Relaxed crystal structures

CuZnAlSe3 (C2221), relaxed in r2SCAN:
{"group": "C222_1", "cell": {"a": 16.708, "b": 5.633, "c": 5.606}, "sites": [["Cu", "4a", 0.0828, 0, 0], ["Al", "4a", 0.4182, 0, 0], ["Zn", "4a", 0.7479, 0, 0], ["Se", "4b", 0, 0.7495, 0.25], ["Se", "8c", 0.164, 0.2489, 0.2552]]}

CuAlTeSe (Cc), relaxed in r2SCAN:
{"group": "Cc", "cell": {"a": 8.227, "b": 8.225, "c": 7.128, "beta": 126.03}, "sites": [["Cu", "4a", 0.9875, 0.8875, 0], ["Al", "4a", 0.513, 0.8631, 0.001], ["Se", "4a", 0.8769, 0.8742, 0.2508], ["Te", "4a", 0.3732, 0.8718, 0.2502]]}

LiCu3Al4Te8 (P-4), relaxed in r2SCAN:
{"group": "P-4", "cell": {"a": 6.095, "c": 12.026}, "sites": [["Li", "1a", 0, 0, 0], ["Cu", "1d", 0.5, 0.5, 0.5], ["Cu", "2g", 0, 0.5, 0.2529], ["Al", "1b", 0, 0, 0.5], ["Al", "1c", 0.5, 0.5, 0], ["Al", "2g", 0, 0.5, 0.7471], ["Te", "4h", 0.2508, 0.2567, 0.1297], ["Te", "4h", 0.7433, 0.7507, 0.6235]]}

Cu2MgSiSe4 (I-4), relaxed in r2SCAN:
{"group": "I-4", "cell": {"a": 5.599, "c": 11.217}, "sites": [["Cu", "2a", 0, 0, 0], ["Cu", "2c", 0, 0.5, 0.25], ["Mg", "2d", 0, 0.5, 0.75], ["Si", "2b", 0, 0, 0.5], ["Se", "8g", 0.2495, 0.2722, 0.1171]]}

LiCu5Al6Te12 (C2), relaxed in r2SCAN:
{"group": "I2", "cell": {"a": 6.078, "b": 12.019, "c": 18.236, "beta": 90.03}, "sites": [["Li", "2a", 0, -0.0001, 0], ["Cu", "4c", 0.0002, 0, 0.3343], ["Cu", "2b", 0.5, 0.253, 0], ["Cu", "4c", 0.4989, 0.2486, 0.3323], ["Al", "2a", 0, 0.4995, 0], ["Al", "4c", 0.0002, 0.5002, 0.3315], ["Al", "2b", 0.5, 0.7474, 0], ["Al", "4c", 0.499, 0.7513, 0.3322], ["Te", "4c", 0.259, 0.1296, 0.0843], ["Te", "4c", 0.2517, 0.1244, 0.4143], ["Te", "4c", 0.2474, 0.1244, 0.7469], ["Te", "4c", 0.7472, 0.8706, 0.0864], ["Te", "4c", 0.7559, 0.8753, 0.4165], ["Te", "4c", 0.7604, 0.8759, 0.7498]]}

LiCu5Al6Te12 (P2221), relaxed in r2SCAN:
{"group": "P222_1", "cell": {"a": 12.013, "b": 18.263, "c": 6.073}, "sites": [["Li", "2a", 0.8743, 0, 0], ["Cu", "4e", 0.8746, 0.3351, 0.0005], ["Cu", "4e", 0.6233, 0.1681, 0.0011], ["Cu", "2b", 0.6254, 0.5, 0], ["Al", "2a", 0.3762, 0, 0], ["Al", "4e", 0.3756, 0.335, -0.0001], ["Al", "4e", 0.1268, 0.1718, 0.0006], ["Al", "2b", 0.1249, 0.5, 0], ["Te", "2c", 0, 0.09, 0.25], ["Te", "2c", 0, 0.4148, 0.25], ["Te", "2c", 0, 0.744, 0.25], ["Te", "2d", 0.5, 0.0859, 0.25], ["Te", "2d", 0.5, 0.4205, 0.25], ["Te", "2d", 0.5, 0.7507, 0.25], ["Te", "4e", 0.7461, 0.0875, 0.7465], ["Te", "4e", 0.7499, 0.4174, 0.7574], ["Te", "4e", 0.748, 0.7473, 0.7606]]}
